Relaxed structures from a DFT study of the Ti vacancy on Si/Ti-terminated C49 TiSi2(001)

They can include metastable forms and reference structures, such as a clean host or a free molecule. Learned potentials proposed many of the starting structures, and made any amorphous part.

A slab (Si144Ti71), relaxed in r2SCAN with the first 108 atoms held:
215
Lattice="10.5808 13.514 0 -10.5808 13.514 0 0 0 24" pbc="T T F"
Si 0 3.374 6.5
Ti -1.763 5.363 6.5
Ti 1.764 5.363 6.5
Si -3.527 7.545 6.5
Si 0 7.545 6.5
Si 3.527 7.545 6.5
Si -5.29 10.132 6.5
Si -1.763 10.132 6.5
Si 1.764 10.132 6.5
Si 5.29 10.132 6.5
Ti -7.054 12.12 6.5
Ti -3.527 12.12 6.5
Ti 0 12.12 6.5
Ti 3.527 12.12 6.5
Ti 7.054 12.12 6.5
Si -8.817 14.302 6.5
Si -5.29 14.302 6.5
Si -1.763 14.302 6.5
Si 1.763 14.302 6.5
Si 5.29 14.302 6.5
Si 8.817 14.302 6.5
Si -7.054 16.889 6.5
Si -3.527 16.889 6.5
Si 0 16.889 6.5
Si 3.527 16.889 6.5
Si 7.054 16.889 6.5
Ti -5.29 18.877 6.5
Ti -1.763 18.877 6.5
Ti 1.763 18.877 6.5
Ti 5.29 18.877 6.5
Si -3.527 21.059 6.5
Si 0 21.059 6.5
Si 3.527 21.059 6.5
Si -1.763 23.645 6.5
Si 1.764 23.645 6.5
Ti 0 25.634 6.5
Ti 0 1.394 8.283
Si -1.763 3.382 8.283
Si 1.764 3.382 8.283
Si -3.527 5.969 8.283
Si 0 5.969 8.283
Si 3.527 5.969 8.283
Ti -5.29 8.151 8.283
Ti -1.763 8.151 8.283
Ti 1.764 8.151 8.283
Ti 5.29 8.151 8.283
Si -7.054 10.139 8.283
Si -3.527 10.139 8.283
Si 0 10.139 8.283
Si 3.527 10.139 8.283
Si 7.054 10.139 8.283
Si -8.817 12.726 8.283
Si -5.29 12.726 8.283
Si -1.763 12.726 8.283
Si 1.764 12.726 8.283
Si 5.29 12.726 8.283
Si 8.817 12.726 8.283
Ti -7.054 14.908 8.283
Ti -3.527 14.908 8.283
Ti 0 14.908 8.283
Ti 3.527 14.908 8.283
Ti 7.054 14.908 8.283
Si -5.29 16.896 8.283
Si -1.763 16.896 8.283
Si 1.764 16.896 8.283
Si 5.29 16.896 8.283
Si -3.527 19.483 8.283
Si 0 19.483 8.283
Si 3.527 19.483 8.283
Ti -1.763 21.665 8.283
Ti 1.764 21.665 8.283
Si 0 23.653 8.283
Si 0 3.374 10.065
Ti -1.763 5.363 10.065
Ti 1.764 5.363 10.065
Si -3.527 7.545 10.065
Si 0 7.545 10.065
Si 3.527 7.545 10.065
Si -5.29 10.132 10.065
Si -1.763 10.132 10.065
Si 1.764 10.132 10.065
Si 5.29 10.132 10.065
Ti -7.054 12.12 10.065
Ti -3.527 12.12 10.065
Ti 0 12.12 10.065
Ti 3.527 12.12 10.065
Ti 7.054 12.12 10.065
Si -8.817 14.302 10.065
Si -5.29 14.302 10.065
Si -1.763 14.302 10.065
Si 1.763 14.302 10.065
Si 5.29 14.302 10.065
Si 8.817 14.302 10.065
Si -7.054 16.889 10.065
Si -3.527 16.889 10.065
Si 0 16.889 10.065
Si 3.527 16.889 10.065
Si 7.054 16.889 10.065
Ti -5.29 18.877 10.065
Ti -1.763 18.877 10.065
Ti 1.763 18.877 10.065
Ti 5.29 18.877 10.065
Si -3.527 21.059 10.065
Si 0 21.059 10.065
Si 3.527 21.059 10.065
Si -1.763 23.645 10.065
Si 1.764 23.645 10.065
Ti 0 25.634 10.065
Ti 0 1.392 11.846
Ti 1.765 8.142 11.848
Ti 5.291 8.137 11.848
Ti -5.288 8.152 11.847
Ti -1.766 8.152 11.847
Si -8.827 12.716 11.843
Si 1.773 12.716 11.843
Ti -7.046 14.895 11.849
Ti -3.527 14.901 11.829
Ti -0.008 14.895 11.849
Ti 3.527 14.906 11.846
Ti 7.054 14.906 11.848
Ti -1.764 21.651 11.848
Ti 1.762 21.656 11.848
Si -1.765 3.402 11.862
Si 1.756 3.397 11.855
Si -3.527 5.975 11.858
Si -0.004 5.972 11.858
Si 3.531 5.955 11.858
Si -7.052 10.162 11.857
Si -3.527 10.178 11.867
Si -0.002 10.162 11.857
Si 3.531 10.15 11.859
Si 7.054 10.153 11.86
Si 5.294 12.726 11.851
Si 8.814 12.726 11.851
Si -5.288 12.803 11.898
Si -1.766 12.803 11.898
Si -5.28 16.91 11.864
Si -1.773 16.91 11.864
Si 1.771 16.911 11.855
Si 5.292 16.916 11.862
Si -3.527 19.459 11.858
Si -0.004 19.469 11.858
Si 3.531 19.486 11.858
Si -0.004 23.664 11.859
Si -0.002 7.542 13.63
Si 3.532 7.514 13.633
Si -3.527 7.551 13.632
Ti -7.079 12.166 13.615
Ti 0.026 12.166 13.615
Ti 3.536 12.157 13.649
Si -8.816 14.275 13.625
Si 1.762 14.275 13.625
Si 5.291 14.29 13.63
Si 8.816 14.29 13.63
Si -3.527 21.048 13.623
Si -0.005 21.028 13.633
Si 3.529 21.056 13.63
Ti -0.009 25.671 13.649
Si -0.005 3.389 13.702
Ti -1.767 5.408 13.668
Ti 1.754 5.403 13.661
Si 1.766 10.147 13.697
Si 5.291 10.146 13.702
Si -5.3 10.179 13.715
Si -1.754 10.179 13.715
Ti -3.527 12.193 13.694
Ti 7.054 12.157 13.658
Si -7.068 16.883 13.67
Si 0.015 16.883 13.67
Si 3.532 16.902 13.702
Si 7.054 16.907 13.709
Ti -5.275 18.882 13.682
Ti -1.779 18.882 13.682
Ti 1.773 18.916 13.661
Ti 5.293 18.922 13.668
Si -1.764 23.66 13.702
Si 1.761 23.661 13.697
Si -5.148 14.382 13.776
Si -1.906 14.381 13.776
Si -3.527 16.777 13.764
Ti 0.005 1.367 15.324
Ti 1.769 8.134 15.325
Ti 5.291 8.133 15.324
Ti -5.294 8.151 15.329
Ti -1.76 8.151 15.329
Ti -7.071 14.859 15.341
Ti 0.017 14.86 15.341
Ti 3.522 14.881 15.324
Ti 7.054 14.887 15.328
Ti -1.764 21.647 15.324
Ti 1.758 21.648 15.325
Si -1.761 3.372 15.404
Si 1.754 3.373 15.394
Si -3.527 10.148 15.4
Si 3.526 10.14 15.397
Si 7.054 10.134 15.398
Si -7.061 10.168 15.401
Si 0.007 10.169 15.401
Si -5.393 16.833 15.396
Si -1.661 16.833 15.396
Si 1.773 16.887 15.394
Si 5.289 16.886 15.404
Si 0.001 23.654 15.397
Si 3.536 6.143 15.537
Si -3.527 6.18 15.535
Si 0 6.17 15.534
Si -8.824 12.888 15.524
Si 1.77 12.888 15.524
Si 5.29 12.909 15.528
Si 8.818 12.909 15.528
Si -3.527 19.701 15.535
Si -0.009 19.657 15.537
Si 3.527 19.684 15.534
Si -5.36 12.887 15.572
Si -1.693 12.886 15.572

A slab (Si144Ti71), relaxed in r2SCAN with the first 108 atoms held:
215
Lattice="10.5808 13.514 0 -10.5808 13.514 0 0 0 24" pbc="T T F"
Si 0 3.374 6.5
Ti -1.763 5.363 6.5
Ti 1.764 5.363 6.5
Si -3.527 7.545 6.5
Si 0 7.545 6.5
Si 3.527 7.545 6.5
Si -5.29 10.132 6.5
Si -1.763 10.132 6.5
Si 1.764 10.132 6.5
Si 5.29 10.132 6.5
Ti -7.054 12.12 6.5
Ti -3.527 12.12 6.5
Ti 0 12.12 6.5
Ti 3.527 12.12 6.5
Ti 7.054 12.12 6.5
Si -8.817 14.302 6.5
Si -5.29 14.302 6.5
Si -1.763 14.302 6.5
Si 1.763 14.302 6.5
Si 5.29 14.302 6.5
Si 8.817 14.302 6.5
Si -7.054 16.889 6.5
Si -3.527 16.889 6.5
Si 0 16.889 6.5
Si 3.527 16.889 6.5
Si 7.054 16.889 6.5
Ti -5.29 18.877 6.5
Ti -1.763 18.877 6.5
Ti 1.763 18.877 6.5
Ti 5.29 18.877 6.5
Si -3.527 21.059 6.5
Si 0 21.059 6.5
Si 3.527 21.059 6.5
Si -1.763 23.645 6.5
Si 1.764 23.645 6.5
Ti 0 25.634 6.5
Ti 0 1.394 8.283
Si -1.763 3.382 8.283
Si 1.764 3.382 8.283
Si -3.527 5.969 8.283
Si 0 5.969 8.283
Si 3.527 5.969 8.283
Ti -5.29 8.151 8.283
Ti -1.763 8.151 8.283
Ti 1.764 8.151 8.283
Ti 5.29 8.151 8.283
Si -7.054 10.139 8.283
Si -3.527 10.139 8.283
Si 0 10.139 8.283
Si 3.527 10.139 8.283
Si 7.054 10.139 8.283
Si -8.817 12.726 8.283
Si -5.29 12.726 8.283
Si -1.763 12.726 8.283
Si 1.764 12.726 8.283
Si 5.29 12.726 8.283
Si 8.817 12.726 8.283
Ti -7.054 14.908 8.283
Ti -3.527 14.908 8.283
Ti 0 14.908 8.283
Ti 3.527 14.908 8.283
Ti 7.054 14.908 8.283
Si -5.29 16.896 8.283
Si -1.763 16.896 8.283
Si 1.764 16.896 8.283
Si 5.29 16.896 8.283
Si -3.527 19.483 8.283
Si 0 19.483 8.283
Si 3.527 19.483 8.283
Ti -1.763 21.665 8.283
Ti 1.764 21.665 8.283
Si 0 23.653 8.283
Si 0 3.374 10.065
Ti -1.763 5.363 10.065
Ti 1.764 5.363 10.065
Si -3.527 7.545 10.065
Si 0 7.545 10.065
Si 3.527 7.545 10.065
Si -5.29 10.132 10.065
Si -1.763 10.132 10.065
Si 1.764 10.132 10.065
Si 5.29 10.132 10.065
Ti -7.054 12.12 10.065
Ti -3.527 12.12 10.065
Ti 0 12.12 10.065
Ti 3.527 12.12 10.065
Ti 7.054 12.12 10.065
Si -8.817 14.302 10.065
Si -5.29 14.302 10.065
Si -1.763 14.302 10.065
Si 1.763 14.302 10.065
Si 5.29 14.302 10.065
Si 8.817 14.302 10.065
Si -7.054 16.889 10.065
Si -3.527 16.889 10.065
Si 0 16.889 10.065
Si 3.527 16.889 10.065
Si 7.054 16.889 10.065
Ti -5.29 18.877 10.065
Ti -1.763 18.877 10.065
Ti 1.763 18.877 10.065
Ti 5.29 18.877 10.065
Si -3.527 21.059 10.065
Si 0 21.059 10.065
Si 3.527 21.059 10.065
Si -1.763 23.645 10.065
Si 1.764 23.645 10.065
Ti 0 25.634 10.065
Ti 0.001 1.388 11.844
Ti 1.766 8.143 11.844
Ti 5.292 8.141 11.847
Si -8.826 12.714 11.845
Si 1.773 12.718 11.843
Ti -3.514 14.895 11.848
Ti -0.002 14.896 11.847
Ti 3.531 14.901 11.843
Ti 7.052 14.903 11.845
Ti -1.764 21.654 11.845
Ti 1.761 21.657 11.846
Si -1.765 3.397 11.859
Si 1.759 3.395 11.851
Si -3.526 5.962 11.85
Si -0.002 5.965 11.85
Si 3.533 5.956 11.855
Ti -5.284 8.145 11.851
Ti -1.766 8.154 11.857
Si -7.054 10.159 11.858
Si -3.529 10.157 11.852
Si 0.001 10.165 11.862
Si 3.533 10.153 11.858
Si 7.055 10.153 11.86
Si 5.292 12.721 11.854
Si 8.814 12.721 11.85
Si -5.317 12.816 11.883
Si -1.758 12.822 11.913
Ti -7.05 14.898 11.858
Si -5.279 16.909 11.859
Si -1.772 16.898 11.876
Si 1.769 16.911 11.851
Si 5.293 16.915 11.858
Si -3.522 19.456 11.857
Si -0.008 19.47 11.858
Si 3.531 19.483 11.853
Si -0.002 23.664 11.859
Si -3.524 7.507 13.63
Si 0.006 7.532 13.623
Si 3.534 7.513 13.63
Ti -7.07 12.147 13.633
Ti -3.602 12.173 13.592
Ti 0.02 12.168 13.641
Si -8.821 14.267 13.619
Si 1.777 14.286 13.604
Si 5.294 14.286 13.624
Si 8.815 14.289 13.624
Si -3.525 21.042 13.62
Si -0.006 21.036 13.627
Si 3.527 21.055 13.627
Ti -0.009 25.669 13.649
Si -0.011 3.389 13.695
Ti -1.762 5.398 13.657
Ti 1.756 5.405 13.652
Si 1.772 10.139 13.689
Si 5.293 10.145 13.703
Si -5.295 10.158 13.699
Si -1.768 10.185 13.73
Ti 3.523 12.152 13.667
Ti 7.057 12.157 13.661
Si -7.068 16.898 13.667
Si 0.019 16.896 13.68
Si 3.539 16.904 13.696
Si 7.055 16.904 13.704
Ti -5.273 18.886 13.671
Ti -1.779 18.88 13.685
Ti 1.774 18.923 13.657
Ti 5.291 18.917 13.662
Si -1.763 23.657 13.703
Si 1.762 23.658 13.7
Si -5.145 14.434 13.765
Si -3.543 16.783 13.765
Si -1.865 14.273 13.868
Ti 0.001 1.372 15.319
Ti -5.291 8.134 15.324
Ti -1.749 8.122 15.322
Ti 1.77 8.126 15.32
Ti 5.295 8.127 15.321
Ti -7.099 14.89 15.326
Ti 0.104 14.918 15.305
Ti 3.531 14.882 15.31
Ti 7.054 14.887 15.325
Ti -1.765 21.64 15.323
Ti 1.755 21.643 15.324
Si -1.764 3.374 15.401
Si 1.751 3.387 15.378
Si -3.51 10.132 15.441
Si 0.037 10.125 15.384
Si 3.526 10.126 15.396
Si 7.057 10.129 15.398
Si -7.052 10.152 15.402
Si -1.712 16.716 15.371
Si -5.384 16.831 15.396
Si 1.787 16.906 15.386
Si 5.291 16.89 15.401
Si 0.003 23.649 15.398
Si 0.012 6.144 15.518
Si 3.545 6.136 15.532
Si -3.522 6.155 15.539
Si -8.845 12.896 15.529
Si -5.399 12.895 15.546
Si 1.734 12.895 15.509
Si 5.296 12.913 15.525
Si 8.821 12.913 15.524
Si -3.532 19.691 15.53
Si -0.003 19.664 15.527
Si 3.526 19.674 15.524
Si -3.195 12.388 16.214

A slab (Si144Ti71), relaxed in r2SCAN with the first 108 atoms held:
215
Lattice="10.5808 13.514 0 -10.5808 13.514 0 0 0 24" pbc="T T F"
Si 0 3.374 6.5
Ti -1.763 5.363 6.5
Ti 1.764 5.363 6.5
Si -3.527 7.545 6.5
Si 0 7.545 6.5
Si 3.527 7.545 6.5
Si -5.29 10.132 6.5
Si -1.763 10.132 6.5
Si 1.764 10.132 6.5
Si 5.29 10.132 6.5
Ti -7.054 12.12 6.5
Ti -3.527 12.12 6.5
Ti 0 12.12 6.5
Ti 3.527 12.12 6.5
Ti 7.054 12.12 6.5
Si -8.817 14.302 6.5
Si -5.29 14.302 6.5
Si -1.763 14.302 6.5
Si 1.763 14.302 6.5
Si 5.29 14.302 6.5
Si 8.817 14.302 6.5
Si -7.054 16.889 6.5
Si -3.527 16.889 6.5
Si 0 16.889 6.5
Si 3.527 16.889 6.5
Si 7.054 16.889 6.5
Ti -5.29 18.877 6.5
Ti -1.763 18.877 6.5
Ti 1.763 18.877 6.5
Ti 5.29 18.877 6.5
Si -3.527 21.059 6.5
Si 0 21.059 6.5
Si 3.527 21.059 6.5
Si -1.763 23.645 6.5
Si 1.764 23.645 6.5
Ti 0 25.634 6.5
Ti 0 1.394 8.283
Si -1.763 3.382 8.283
Si 1.764 3.382 8.283
Si -3.527 5.969 8.283
Si 0 5.969 8.283
Si 3.527 5.969 8.283
Ti -5.29 8.151 8.283
Ti -1.763 8.151 8.283
Ti 1.764 8.151 8.283
Ti 5.29 8.151 8.283
Si -7.054 10.139 8.283
Si -3.527 10.139 8.283
Si 0 10.139 8.283
Si 3.527 10.139 8.283
Si 7.054 10.139 8.283
Si -8.817 12.726 8.283
Si -5.29 12.726 8.283
Si -1.763 12.726 8.283
Si 1.764 12.726 8.283
Si 5.29 12.726 8.283
Si 8.817 12.726 8.283
Ti -7.054 14.908 8.283
Ti -3.527 14.908 8.283
Ti 0 14.908 8.283
Ti 3.527 14.908 8.283
Ti 7.054 14.908 8.283
Si -5.29 16.896 8.283
Si -1.763 16.896 8.283
Si 1.764 16.896 8.283
Si 5.29 16.896 8.283
Si -3.527 19.483 8.283
Si 0 19.483 8.283
Si 3.527 19.483 8.283
Ti -1.763 21.665 8.283
Ti 1.764 21.665 8.283
Si 0 23.653 8.283
Si 0 3.374 10.065
Ti -1.763 5.363 10.065
Ti 1.764 5.363 10.065
Si -3.527 7.545 10.065
Si 0 7.545 10.065
Si 3.527 7.545 10.065
Si -5.29 10.132 10.065
Si -1.763 10.132 10.065
Si 1.764 10.132 10.065
Si 5.29 10.132 10.065
Ti -7.054 12.12 10.065
Ti -3.527 12.12 10.065
Ti 0 12.12 10.065
Ti 3.527 12.12 10.065
Ti 7.054 12.12 10.065
Si -8.817 14.302 10.065
Si -5.29 14.302 10.065
Si -1.763 14.302 10.065
Si 1.763 14.302 10.065
Si 5.29 14.302 10.065
Si 8.817 14.302 10.065
Si -7.054 16.889 10.065
Si -3.527 16.889 10.065
Si 0 16.889 10.065
Si 3.527 16.889 10.065
Si 7.054 16.889 10.065
Ti -5.29 18.877 10.065
Ti -1.763 18.877 10.065
Ti 1.763 18.877 10.065
Ti 5.29 18.877 10.065
Si -3.527 21.059 10.065
Si 0 21.059 10.065
Si 3.527 21.059 10.065
Si -1.763 23.645 10.065
Si 1.764 23.645 10.065
Ti 0 25.634 10.065
Ti 0.005 1.389 11.846
Si 1.761 3.394 11.848
Si -3.526 5.956 11.846
Si 0.001 5.963 11.85
Si 0.007 10.156 11.847
Si 8.815 12.722 11.849
Si -1.766 12.755 11.839
Ti -3.518 14.887 11.817
Ti -0.001 14.893 11.774
Ti 7.045 14.901 11.846
Si 1.753 16.906 11.845
Si 5.297 16.908 11.846
Ti -1.765 21.666 11.841
Si -1.764 3.396 11.858
Si 3.539 5.959 11.863
Ti -5.288 8.145 11.858
Ti 1.763 8.149 11.855
Ti 5.293 8.141 11.856
Ti -1.768 8.152 11.857
Si -7.052 10.162 11.865
Si -3.537 10.157 11.852
Si 3.518 10.171 11.871
Si 7.053 10.156 11.861
Si -8.817 12.716 11.85
Si 5.281 12.716 11.855
Si -5.301 12.816 11.901
Si 1.775 12.82 11.892
Ti -7.036 14.895 11.867
Ti 3.516 14.897 11.85
Si -5.267 16.906 11.865
Si -1.763 16.898 11.909
Si -3.511 19.458 11.867
Si -0.019 19.459 11.862
Si 3.518 19.467 11.854
Ti 1.758 21.652 11.852
Si -0.003 23.668 11.859
Si -3.529 7.487 13.631
Si 0.008 7.522 13.624
Si 3.531 7.522 13.637
Ti -3.534 12.18 13.621
Ti 0 12.198 13.578
Si -8.815 14.269 13.624
Si 5.274 14.276 13.626
Si 8.813 14.291 13.623
Si 3.55 16.886 13.644
Si 3.512 21.022 13.631
Si -3.516 21.054 13.62
Si -0.014 21.053 13.619
Ti -0.011 25.674 13.647
Si -0.009 3.388 13.696
Ti -1.761 5.392 13.656
Ti 1.761 5.404 13.656
Si -5.287 10.159 13.711
Si -1.769 10.172 13.695
Si 1.742 10.177 13.739
Si 5.284 10.16 13.7
Ti -7.056 12.145 13.663
Ti 3.498 12.173 13.681
Ti 7.056 12.163 13.652
Si -1.747 14.237 13.701
Si 1.555 14.477 13.743
Si -7.066 16.895 13.66
Si 7.057 16.899 13.697
Ti -5.247 18.867 13.71
Ti -1.761 18.878 13.694
Ti 1.727 18.869 13.688
Ti 5.292 18.909 13.651
Si -1.766 23.668 13.702
Si 1.763 23.664 13.697
Si -5.096 14.46 13.771
Si -3.467 16.715 13.828
Si -0.01 16.741 13.758
Ti -0.001 1.37 15.32
Ti -5.31 8.104 15.321
Ti -1.748 8.109 15.313
Ti 1.76 8.148 15.328
Ti 5.295 8.143 15.321
Ti -7.087 14.887 15.324
Ti 3.523 14.885 15.318
Ti 7.042 14.882 15.321
Ti -1.765 21.653 15.334
Ti 1.752 21.651 15.319
Si -1.768 3.37 15.401
Si 1.753 3.389 15.379
Si -7.057 10.138 15.402
Si -3.512 10.056 15.442
Si 7.05 10.148 15.396
Si -0.07 10.207 15.425
Si 3.528 10.15 15.403
Si -1.658 15.965 15.408
Si -5.419 16.839 15.402
Si 1.91 16.88 15.389
Si 5.289 16.891 15.386
Si 0.001 23.66 15.395
Si -3.528 6.132 15.537
Si 0.021 6.146 15.523
Si 3.537 6.153 15.54
Si -8.856 12.899 15.532
Si 5.297 12.906 15.533
Si 8.814 12.914 15.523
Si 1.659 12.971 15.536
Si 3.493 19.636 15.527
Si -3.529 19.725 15.539
Si 0.006 19.719 15.534
Si -5.381 12.938 15.563
Ti -0.984 13.355 15.897
Si -3.268 12.237 16.274
